Relaxed structures from a DFT study of these cases:
- an O vacancy with added H near the interface of amorphous Al2O3 on amorphous In3GaZn2O8
- an O vacancy near the interface of amorphous Al2O3 on amorphous In3GaZn2O8

They can include metastable forms and reference structures, such as a clean host or a free molecule. Learned potentials proposed many of the starting structures, and made any amorphous part.

A periodic cell (Al52Ga10HIn30O157Zn20, charge +3), relaxed in r2SCAN:
270
Lattice="11 0 0 0 11 0 0 0 26.1985" pbc="T T T"
O 0.348 10.092 0.221
O 7.548 9.491 0.253
In 8.245 3.531 0.416
In 2.553 3.739 0.639
O 5.545 7.159 0.618
Zn 6.954 0.249 0.831
Zn 3.618 0.332 0.784
O 9.233 5.196 1.008
Ga 5.726 5.271 1.05
In 3.476 7.449 1.105
In 9.408 9.143 1.077
O 5.993 3.203 1.164
O 1.335 7.75 1.178
O 3.85 5.211 1.423
In 0.086 6.062 1.408
Zn 0.045 2.45 1.622
O 9.184 2.238 1.722
O 3.276 9.666 1.739
O 3.29 2.034 1.923
Zn 1.342 9.734 1.961
O 1.052 3.976 2.29
O 5.825 0.108 2.438
O 9.421 7.517 2.398
O 0.845 0.807 2.558
O 8.822 10.547 2.571
Zn 8.438 5.76 2.691
In 5.32 2.126 2.78
O 6.511 5.62 2.766
O 3.955 7.239 3.183
Zn 4.07 5.152 3.41
Ga 10.304 0.134 3.478
Ga 2.316 1.55 3.467
Zn 8.846 2.735 3.532
O 0.532 6.516 3.621
O 0.2 9.459 3.611
In 4.269 9.455 3.563
O 7.145 1.963 3.944
O 9.403 4.514 3.995
Ga 10.163 7.753 4.098
In 7.228 10.697 4.128
O 4.651 3.492 4.228
Zn 2.288 7.107 4.24
O 3.473 0.339 4.283
In 0.597 4.434 4.309
O 6.115 8.927 4.264
In 6.332 6.872 4.543
O 10.043 1.515 4.632
O 2.605 5.282 4.835
O 1.727 2.555 4.911
O 8.485 7.113 4.985
O 2.91 8.687 5.2
Zn 1.159 9.501 5.309
In 6.27 2.846 5.619
O 8.775 10.174 5.573
O 6.786 4.961 5.695
O 10.797 8.121 5.895
Zn 4.231 0.475 6.032
O 6.265 0.505 5.975
In 8.893 5.027 6.009
In 3.1 3.834 6.138
O 0.025 4.796 6.316
O 5.124 6.909 6.292
In 9.118 1.04 6.456
Zn 1.116 1.546 6.511
O 4.458 2.343 6.637
O 8.13 2.944 6.736
In 8.791 8.406 6.769
O 1.289 10.613 6.83
Zn 0.324 6.542 7.006
In 3.787 8.205 7.08
Zn 5.787 5.432 7.308
O 9.292 6.466 7.63
O 4.235 10.263 7.625
O 10.616 1.653 7.704
O 2.04 2.855 7.746
O 1.699 7.7 7.866
O 7.082 8.752 7.927
In 6.339 10.757 7.965
O 4.115 4.672 8.109
Ga 0.864 9.423 8.128
O 8.229 0.571 8.357
In 3.931 2.527 8.688
In 7.695 2.771 8.785
O 10.101 9.207 8.76
O 6.775 4.795 8.942
O 5.859 1.687 8.972
In 0.376 2.947 9.101
Zn 8.559 5.642 9.192
O 4.218 7.928 9.214
O 9.459 3.909 9.605
In 6.422 8.065 9.748
Zn 2.219 7.42 9.802
O 1.706 9.606 9.788
In 3.811 10.079 9.779
In 9.288 0.106 10.024
O 3.111 1.09 10.008
In 4.743 5.163 10.049
O 5.943 10.082 10.211
Ga 10.071 8.059 10.261
O 8.408 7.23 10.398
O 10.773 1.397 10.558
O 1.787 3.589 10.562
O 0.417 6.863 10.593
Zn 1.296 0.277 10.693
O 7.948 1.762 10.838
O 4.562 3.239 10.813
Zn 5.969 1.798 10.967
O 3.071 6.142 11.137
O 5.897 6.51 11.126
Ga 2.996 2.421 11.51
O 9.855 9.552 11.461
In 9.116 3.239 11.621
In 1.227 5.231 11.762
O 3.669 9.412 11.876
Zn 7.712 6.575 12.174
O 2.142 0.812 12.345
In 4.365 7.412 12.294
Zn 5.567 10.243 12.25
O 10.813 3.775 12.524
O 7.932 4.694 12.576
O 5.423 1.071 12.651
O 6.128 8.502 12.766
Ga 9.955 8.925 13.188
O 2.868 3.09 13.305
O 8.624 7.748 13.537
O 0.648 8.387 13.649
In 2.488 9.549 13.585
Ga 1.74 1.66 13.884
O 0.953 5.544 13.926
O 3.272 7.536 13.985
Ga 6.154 1.687 14.224
O 5.848 3.587 14.206
Al 10.942 4.13 14.233
Al 7.581 4.169 14.24
O 8.023 2.297 14.26
Zn 4.016 4.112 14.462
In 7.003 8.656 14.596
H 10.911 10.495 14.747
O 1.324 10.978 14.688
Al 0.85 7.045 14.818
O 9.903 10.182 14.815
O 6.641 10.723 14.788
O 0.577 2.612 14.887
O 9.403 4.492 14.984
O 7.261 5.673 15.303
In 9.201 1.256 15.591
O 10.257 7.247 15.726
O 3.163 9.408 15.655
O 4.088 5.718 15.783
Al 3.648 7.624 15.814
Al 8.962 5.991 15.882
O 5.639 7.699 15.933
O 5.383 1.592 16.032
O 1.941 6.87 16.16
O 3.022 3.493 16.285
Al 9.896 8.916 16.325
Al 5.781 5.871 16.372
Al 1.964 10.482 16.377
Al 6.267 0.119 16.483
O 8.154 8.575 16.52
Al 1.234 2.638 16.709
Al 2.373 5.189 16.659
O 2.131 1.141 16.892
O 0.616 4.364 16.853
O 7.956 0.401 17.001
O 10.445 2.059 17.045
Al 4.592 2.873 17.016
O 0.381 9.683 16.964
O 5.751 4.226 17.244
O 5.555 9.815 17.395
Al 9.857 3.715 17.488
O 8.92 5.243 17.484
Al 6.634 8.289 17.488
O 8.091 2.95 17.832
O 3.851 7.731 17.827
O 6.682 6.457 17.932
Al 7.301 4.532 18.11
O 2.659 10.243 18.198
O 2.525 5.317 18.417
Al 4.148 9.366 18.361
Al 7.943 1.337 18.511
O 4.208 2.076 18.509
O 1.465 2.668 18.721
Al 0.882 9.651 18.73
Al 2.569 1.146 18.764
Al 2.725 6.969 18.961
O 6.452 0.655 19.161
O 10.26 3.589 19.246
Al 1.168 4.434 19.245
O 1.361 8.03 19.194
O 6.881 8.585 19.239
O 10.193 9.164 19.305
O 0.864 0.294 19.503
O 9.345 0.97 19.498
Al 10.908 1.902 19.511
O 0.075 5.814 19.491
Al 7.242 6.854 19.717
O 7.548 4.808 19.862
Al 5.074 1.586 20.02
Al 9.459 5.114 20.037
Al 10.692 7.5 19.959
O 8.953 6.878 20.062
O 4.551 9.374 20.139
Al 6.383 10.011 20.326
Al 9.477 10.397 20.315
O 3.355 0.905 20.435
O 3.45 6.792 20.555
O 1.886 4.342 20.944
O 5.943 6.425 20.861
O 5.95 2.871 20.98
O 7.969 10.254 21.101
O 0.497 1.968 21.235
Al 6.138 4.675 21.346
Al 4.836 7.787 21.321
O 5.574 0.395 21.397
Al 0.98 0.258 21.499
O 2.066 9.857 21.526
Al 3.795 10.488 21.516
O 9.854 4.686 21.69
Al 2.972 5.546 21.699
O 0.15 7.479 21.671
O 10.437 10.463 21.755
O 6.179 8.815 21.961
Al 1.389 3.127 22.139
O 4.387 4.605 22.221
Al 6.521 1.699 22.334
Al 1.697 8.211 22.417
Al 0.121 5.806 22.596
O 3.626 8.335 22.58
O 8.181 2.31 22.708
Al 7.549 9.6 22.691
O 7.191 4.888 22.84
O 1.902 6.356 22.835
O 2.79 2.45 23.017
Al 8.811 4.102 23.003
O 3.982 10.939 23.313
O 1.037 0.494 23.421
O 0.659 4.09 23.367
Al 10.439 10.027 23.449
Al 4.16 3.434 23.537
O 8.977 8.922 23.49
O 7.02 0.107 23.583
O 5.594 2.41 23.703
O 9.835 5.911 23.837
Al 2.668 0.903 23.904
O 0.752 8.867 23.882
O 4.99 6.466 24.038
Al 6.532 5.784 24.247
Al 4.122 7.929 24.219
Al 8.553 1.53 24.288
Al 5.407 10.815 24.376
Al 9.226 7.402 24.455
O 9.846 0.35 24.581
O 9.34 3.371 24.622
O 5.367 9.109 24.827
O 7.529 7.133 24.861
Al 0.057 3.893 24.991
O 4.003 3.4 25.314
Al 0.537 0.635 25.38
O 2.796 8.05 25.353
O 2.349 0.629 25.573
Al 5.681 2.595 25.606
O 6.564 4.615 25.579
Al 1.01 8.436 25.642
O 7.456 1.795 25.672
O 10.256 7.794 25.823
Al 6.522 8.224 25.848
O 5.181 0.777 25.852
O 0.476 2.367 25.873
O 1.013 4.988 25.991

A periodic cell (Al52Ga10HIn30O157Zn20, charge +3), relaxed in r2SCAN:
270
Lattice="11 0 0 0 11 0 0 0 26.1985" pbc="T T T"
O 7.551 9.472 0.249
O 0.372 10.129 0.207
In 8.273 3.526 0.346
In 2.533 3.756 0.579
O 5.564 7.133 0.587
Zn 6.937 0.222 0.838
Zn 3.593 0.363 0.776
Ga 5.727 5.247 1.032
O 9.27 5.188 0.971
O 5.986 3.202 1.148
In 3.507 7.463 1.105
In 9.42 9.174 1.071
O 1.372 7.781 1.191
O 3.846 5.217 1.405
In 0.109 6.096 1.4
Zn 0.037 2.532 1.581
O 9.181 2.265 1.706
O 3.28 9.696 1.733
O 3.285 2.071 1.907
Zn 1.345 9.763 1.952
O 1.053 4.034 2.286
O 5.808 0.124 2.447
O 9.431 7.531 2.384
O 0.841 0.864 2.522
O 8.804 10.578 2.542
Zn 8.447 5.777 2.636
O 6.529 5.624 2.734
In 5.308 2.146 2.763
O 3.981 7.262 3.192
Ga 10.295 0.195 3.416
Ga 2.303 1.601 3.443
Zn 4.024 5.156 3.381
Zn 8.827 2.787 3.499
O 0.543 6.569 3.638
O 0.185 9.514 3.597
In 4.268 9.509 3.557
O 7.134 1.997 3.931
O 9.404 4.557 3.986
Ga 10.158 7.794 4.086
In 7.222 10.732 4.114
O 4.627 3.512 4.209
Zn 2.304 7.152 4.248
O 6.112 8.963 4.245
O 3.442 0.382 4.283
In 0.59 4.484 4.306
In 6.306 6.906 4.483
O 10.017 1.555 4.583
O 2.604 5.321 4.836
O 1.724 2.61 4.891
O 8.476 7.165 4.961
O 2.899 8.749 5.203
Zn 1.142 9.562 5.299
In 6.244 2.91 5.58
O 6.764 5.025 5.64
O 8.748 10.224 5.567
O 10.783 8.185 5.894
Zn 4.22 0.523 6.023
O 6.242 0.533 5.96
In 8.876 5.08 5.986
In 3.09 3.87 6.14
O 0.025 4.851 6.33
O 5.139 7.005 6.28
In 9.073 1.108 6.403
Zn 1.101 1.587 6.455
O 4.462 2.385 6.634
O 8.066 3.009 6.711
In 8.76 8.45 6.732
O 1.223 10.673 6.836
Zn 0.309 6.609 6.991
In 3.791 8.28 7.082
Zn 5.777 5.5 7.253
O 10.56 1.922 7.502
O 9.265 6.524 7.599
O 4.216 10.343 7.67
O 2.062 2.833 7.764
O 1.693 7.76 7.869
O 7.088 8.822 7.932
In 6.342 10.813 7.95
O 4.089 4.725 8.036
Ga 0.843 9.466 8.129
O 8.231 0.651 8.339
In 3.941 2.558 8.684
In 7.666 2.828 8.761
O 10.098 9.285 8.805
O 6.748 4.857 8.888
O 5.839 1.712 8.994
In 0.315 3.096 8.976
Zn 8.513 5.732 9.162
O 4.239 7.972 9.217
O 9.413 4.007 9.587
Zn 2.219 7.5 9.796
In 6.453 8.128 9.756
O 1.751 9.684 9.77
In 3.855 10.128 9.838
In 4.704 5.295 9.948
In 9.208 0.145 10.057
O 3.134 1.167 10.197
O 5.973 10.13 10.249
O 10.743 1.459 10.297
Ga 10.05 8.165 10.321
O 8.412 7.292 10.401
Zn 1.283 0.38 10.528
O 1.719 3.784 10.485
O 0.405 6.973 10.592
O 4.549 3.372 10.73
O 7.918 1.829 10.827
Zn 5.919 1.857 10.984
O 3.058 6.231 11.121
O 5.923 6.533 11.08
Ga 2.942 2.682 11.431
O 9.855 9.647 11.519
In 9.046 3.345 11.588
In 1.16 5.372 11.74
O 3.692 9.475 11.932
H 0.65 2.052 12.085
O 1.415 1.445 12.227
Zn 7.731 6.64 12.197
In 4.436 7.428 12.272
Zn 5.639 10.259 12.342
O 10.818 3.679 12.48
O 7.947 4.753 12.622
O 5.447 1.098 12.656
O 6.196 8.493 12.776
O 3.104 3.065 13.273
Ga 9.974 9.049 13.29
O 8.696 7.744 13.516
O 0.664 8.384 13.72
In 2.561 9.359 13.676
O 0.872 5.556 13.858
Ga 1.997 1.763 13.994
O 3.394 7.415 13.991
Ga 6.187 1.691 14.24
O 5.915 3.584 14.225
Al 10.938 4.089 14.186
O 8.06 2.265 14.282
Al 7.641 4.151 14.282
Zn 4.12 4.163 14.502
O 1.85 0.073 14.572
In 7.098 8.63 14.627
O 9.637 10.076 14.84
O 6.561 10.674 14.76
O 0.748 2.707 14.905
Al 0.793 7.004 14.857
O 9.445 4.477 14.999
O 7.301 5.636 15.35
In 9.215 1.052 15.531
O 3.146 9.248 15.739
O 4.138 5.664 15.841
O 10.254 7.215 15.779
Al 8.985 5.954 15.948
Al 3.69 7.523 15.855
O 5.675 7.652 15.95
O 5.367 1.564 16.025
O 1.958 6.75 16.12
O 3.047 3.446 16.288
Al 9.881 8.935 16.274
Al 2.016 10.46 16.345
Al 5.831 5.833 16.417
Al 6.227 0.071 16.46
O 8.159 8.495 16.571
Al 1.205 2.594 16.737
Al 2.397 5.115 16.701
O 2.099 1.102 16.923
O 10.412 2.02 16.946
O 0.399 9.69 16.909
O 7.906 0.353 16.987
Al 4.598 2.829 17.041
O 0.64 4.312 17.027
O 5.763 4.173 17.278
O 5.545 9.773 17.405
Al 9.812 3.611 17.523
O 8.919 5.163 17.524
Al 6.637 8.25 17.507
O 8.072 2.883 17.886
O 3.875 7.663 17.852
O 6.694 6.406 17.971
Al 7.3 4.465 18.157
O 2.67 10.203 18.203
O 2.568 5.268 18.448
Al 4.147 9.311 18.372
Al 7.928 1.255 18.508
O 4.198 2.01 18.518
Al 0.88 9.605 18.685
Al 2.555 1.081 18.781
O 1.446 2.591 18.757
Al 2.739 6.922 18.981
O 6.448 0.589 19.199
Al 1.147 4.384 19.18
O 1.362 7.979 19.16
O 10.233 3.515 19.284
O 6.888 8.547 19.256
O 10.2 9.111 19.288
O 0.862 0.229 19.522
O 9.351 0.897 19.478
O 0.067 5.758 19.503
Al 10.905 1.845 19.557
Al 7.25 6.822 19.733
O 7.548 4.749 19.904
Al 10.701 7.452 19.95
Al 5.055 1.514 20.027
Al 9.462 5.069 20.062
O 8.957 6.834 20.077
O 4.56 9.32 20.152
Al 6.391 9.962 20.344
Al 9.488 10.333 20.314
O 3.35 0.834 20.455
O 3.458 6.766 20.573
O 1.88 4.301 20.916
O 5.948 6.381 20.866
O 5.926 2.815 20.973
O 7.982 10.212 21.116
O 0.488 1.911 21.267
Al 6.128 4.628 21.33
Al 4.854 7.742 21.336
O 5.564 0.33 21.429
Al 0.987 0.199 21.489
O 2.06 9.798 21.536
Al 3.79 10.403 21.547
O 9.817 4.683 21.747
Al 2.973 5.494 21.677
O 0.17 7.425 21.664
O 10.444 10.41 21.758
O 6.209 8.761 21.973
Al 1.407 3.089 22.12
O 4.389 4.559 22.208
Al 6.485 1.648 22.308
Al 1.71 8.165 22.42
Al 0.167 5.77 22.606
O 3.655 8.345 22.579
O 8.165 2.189 22.663
Al 7.582 9.54 22.703
O 7.186 4.808 22.824
O 1.95 6.333 22.83
Al 8.744 3.915 22.919
O 2.802 2.397 22.991
O 0.71 4.071 23.34
O 3.973 10.899 23.347
O 1.029 0.433 23.438
Al 4.163 3.388 23.518
O 9.018 8.884 23.508
Al 10.483 10.01 23.464
O 7.05 0.054 23.617
O 5.598 2.359 23.697
Al 2.657 0.875 23.906
O 0.77 8.818 23.887
O 10.077 5.911 24
O 5.04 6.464 23.988
Al 6.566 5.75 24.22
Al 4.151 7.91 24.212
Al 8.466 1.386 24.263
Al 5.411 10.786 24.39
Al 9.305 7.376 24.489
O 9.837 0.326 24.586
O 9.298 3.388 24.558
O 7.589 7.084 24.845
O 5.403 9.079 24.819
Al 10.982 4.064 24.93
O 4.015 3.397 25.291
Al 0.509 0.709 25.38
O 2.832 8.054 25.355
O 2.324 0.732 25.587
Al 5.68 2.579 25.601
O 6.57 4.59 25.558
Al 1.043 8.449 25.65
O 7.447 1.768 25.67
O 0.418 2.463 25.831
Al 6.563 8.184 25.822
O 5.177 0.758 25.858
O 10.284 7.824 25.875
O 1.04 5.046 25.977

A periodic cell (Al52Ga10HIn30O157Zn20, charge +1), relaxed in r2SCAN:
270
Lattice="11 0 0 0 11 0 0 0 26.1985" pbc="T T T"
O 7.547 9.478 0.243
O 0.348 10.075 0.217
In 8.258 3.525 0.388
In 2.555 3.741 0.633
O 5.555 7.159 0.637
Zn 6.949 0.236 0.825
Zn 3.613 0.326 0.777
O 9.222 5.191 1.027
Ga 5.73 5.264 1.053
In 3.481 7.452 1.118
In 9.404 9.126 1.072
O 5.977 3.194 1.152
O 1.33 7.737 1.176
O 3.849 5.214 1.421
In 0.083 6.046 1.412
Zn 0.046 2.442 1.621
O 9.181 2.244 1.716
O 3.268 9.67 1.752
O 3.28 2.032 1.912
Zn 1.333 9.72 1.969
O 1.041 3.985 2.284
O 5.829 0.107 2.43
O 9.424 7.511 2.403
O 0.846 0.806 2.562
O 8.822 10.535 2.563
Zn 8.429 5.756 2.712
In 5.319 2.119 2.775
O 6.501 5.621 2.774
O 3.933 7.248 3.197
Zn 4.076 5.158 3.418
Ga 10.3 0.122 3.479
Ga 2.318 1.56 3.471
Zn 8.839 2.734 3.529
O 0.537 6.521 3.628
O 0.207 9.458 3.63
In 4.244 9.46 3.593
O 7.136 1.966 3.948
O 9.4 4.511 4.014
Ga 10.157 7.748 4.112
In 7.22 10.703 4.138
O 4.657 3.491 4.199
O 3.491 0.367 4.29
In 0.6 4.445 4.315
Zn 2.285 7.117 4.29
O 6.105 8.932 4.251
O 10.016 1.504 4.616
In 6.331 6.885 4.571
O 2.619 5.283 4.837
O 1.726 2.578 4.9
O 8.482 7.124 4.99
O 2.892 8.717 5.231
Zn 1.127 9.504 5.37
In 6.244 2.882 5.611
O 8.767 10.171 5.578
O 6.771 5.002 5.698
O 10.784 8.116 5.901
O 6.264 0.509 5.986
In 8.894 5.016 6.035
Zn 4.232 0.518 6.058
In 3.058 3.88 6.211
O 0.053 4.841 6.317
O 5.09 6.946 6.305
In 9.079 1.05 6.454
Zn 1.096 1.575 6.496
O 4.45 2.39 6.643
O 8.073 2.961 6.729
In 8.795 8.412 6.808
O 1.18 10.651 6.874
Zn 0.323 6.575 7.054
In 3.798 8.271 7.136
Zn 5.763 5.468 7.322
O 10.55 1.911 7.542
O 9.284 6.449 7.634
O 4.206 10.327 7.656
O 2.041 2.819 7.762
O 1.706 7.756 7.89
O 7.074 8.752 7.943
In 6.338 10.766 7.99
O 4.074 4.709 8.107
Ga 0.868 9.47 8.217
O 8.248 0.584 8.375
In 3.907 2.531 8.723
In 7.68 2.772 8.802
O 10.101 9.195 8.788
O 6.741 4.794 8.922
O 5.842 1.709 8.963
In 0.316 2.982 9.091
Zn 8.519 5.644 9.207
O 4.237 8.027 9.266
O 9.379 3.9 9.636
Zn 2.229 7.479 9.838
In 6.455 8.154 9.837
O 1.735 9.643 9.862
In 3.863 10.133 9.899
In 9.18 0.071 10.134
O 3.103 1.11 10.097
In 4.721 5.174 10.063
O 5.998 10.186 10.194
Ga 10.077 8.068 10.316
O 10.733 1.359 10.413
O 8.411 7.24 10.371
O 1.73 3.708 10.465
O 0.434 6.884 10.584
Zn 1.302 0.331 10.757
O 4.496 3.245 10.794
Zn 5.89 1.678 10.949
O 7.895 1.721 10.878
O 3.103 6.233 11.141
O 5.915 6.506 11.091
Ga 2.856 2.558 11.521
O 9.827 9.531 11.515
In 9.069 3.193 11.672
In 1.273 5.295 11.801
O 3.741 9.517 12.008
Zn 7.735 6.542 12.141
In 4.452 7.468 12.299
O 1.836 1.229 12.391
O 10.779 3.836 12.476
O 7.904 4.674 12.57
O 5.295 1.171 12.686
O 6.267 8.482 12.713
Zn 5.576 10.287 12.749
O 2.827 3.787 13.058
Ga 9.958 8.906 13.282
O 8.732 7.531 13.49
Ga 0.531 1.269 13.726
H 2.17 3.36 13.684
O 0.677 8.345 13.664
In 2.5 9.485 13.678
O 0.883 5.613 13.921
O 3.401 7.509 14.016
Ga 5.995 1.977 14.165
O 5.756 3.833 14.187
Al 10.926 4.173 14.187
O 7.828 2.387 14.258
Al 7.574 4.226 14.255
Zn 3.994 4.456 14.446
In 7.202 8.523 14.605
O 6.399 10.469 14.644
O 1.39 10.909 14.65
O 1.016 2.869 14.695
O 9.412 9.833 14.803
Al 0.807 7.052 14.881
O 9.423 4.485 15.021
In 9.272 1.057 15.166
O 7.295 5.699 15.345
O 3.15 9.377 15.741
O 10.272 7.219 15.811
O 5.344 1.585 15.912
O 4.111 5.774 15.907
Al 3.687 7.633 15.861
Al 8.984 5.989 15.952
O 5.673 7.696 15.952
O 1.961 6.854 16.166
Al 6.212 0.061 16.28
O 3.078 3.532 16.255
Al 9.838 8.918 16.303
Al 1.903 10.506 16.328
Al 5.821 5.876 16.418
Al 1.275 2.642 16.506
O 8.155 8.404 16.644
O 7.904 0.413 16.747
O 10.468 2.091 16.725
Al 2.406 5.189 16.706
O 2.119 1.153 16.893
Al 4.606 2.861 16.95
O 0.698 4.338 16.978
O 0.334 9.7 16.951
O 5.787 4.186 17.214
Al 9.825 3.599 17.409
O 5.559 9.853 17.392
O 8.927 5.177 17.525
Al 6.596 8.28 17.503
O 8.09 2.894 17.817
O 3.883 7.75 17.863
O 6.655 6.418 17.981
Al 7.309 4.461 18.122
O 2.632 10.257 18.212
Al 7.968 1.231 18.32
Al 4.135 9.408 18.336
O 4.255 2.041 18.444
O 2.578 5.316 18.455
Al 2.582 1.154 18.721
Al 0.864 9.631 18.694
O 1.476 2.611 18.803
Al 2.743 6.976 18.967
Al 1.149 4.394 19.128
O 6.517 0.627 19.153
O 10.242 3.521 19.193
O 1.361 8.014 19.177
O 6.861 8.568 19.256
O 10.184 9.115 19.296
O 9.368 0.897 19.357
Al 10.924 1.871 19.523
O 0.069 5.777 19.458
O 0.837 0.236 19.553
Al 7.24 6.834 19.709
O 7.531 4.764 19.875
Al 10.69 7.461 19.927
Al 5.117 1.574 19.959
Al 9.462 5.063 19.976
O 8.95 6.833 20.052
O 4.555 9.389 20.136
Al 6.403 10.025 20.291
Al 9.491 10.376 20.273
O 3.387 0.916 20.395
O 3.453 6.803 20.565
O 1.858 4.34 20.919
O 5.951 6.425 20.88
O 5.931 2.87 20.964
O 7.987 10.243 21.085
O 0.457 1.93 21.269
Al 6.147 4.669 21.325
Al 4.841 7.798 21.311
O 5.594 0.4 21.381
Al 0.967 0.218 21.471
Al 3.813 10.519 21.479
O 0.167 7.453 21.641
O 2.096 9.856 21.552
O 9.852 4.654 21.654
Al 2.959 5.527 21.669
O 10.427 10.428 21.744
O 6.175 8.82 21.98
Al 1.381 3.116 22.1
O 4.377 4.598 22.217
Al 6.509 1.716 22.3
Al 1.711 8.182 22.405
Al 0.123 5.78 22.552
O 3.629 8.291 22.595
O 8.173 2.293 22.696
Al 7.565 9.593 22.669
O 7.19 4.865 22.836
O 1.9 6.327 22.829
O 2.772 2.421 23.003
Al 8.817 4.082 22.978
O 0.655 4.064 23.348
O 3.994 10.933 23.294
O 1.016 0.441 23.439
Al 10.454 10.013 23.44
Al 4.143 3.414 23.517
O 8.982 8.91 23.484
O 7.041 0.094 23.591
O 5.589 2.401 23.691
O 9.837 5.903 23.799
Al 2.656 0.868 23.884
O 0.749 8.827 23.875
O 4.992 6.437 24.096
Al 6.541 5.763 24.242
Al 4.123 7.902 24.226
Al 8.509 1.47 24.263
Al 9.235 7.388 24.435
Al 5.412 10.797 24.361
O 9.83 0.326 24.581
O 9.336 3.368 24.609
O 5.362 9.095 24.831
O 7.538 7.117 24.855
Al 0.058 3.867 24.969
O 3.996 3.39 25.3
Al 0.53 0.618 25.368
O 2.799 8.04 25.365
O 2.348 0.615 25.561
Al 5.673 2.584 25.596
O 6.577 4.605 25.583
Al 1.008 8.414 25.637
O 7.449 1.784 25.666
O 5.178 0.763 25.838
O 10.252 7.773 25.819
Al 6.524 8.207 25.838
O 0.467 2.347 25.868
O 1.001 4.968 25.981
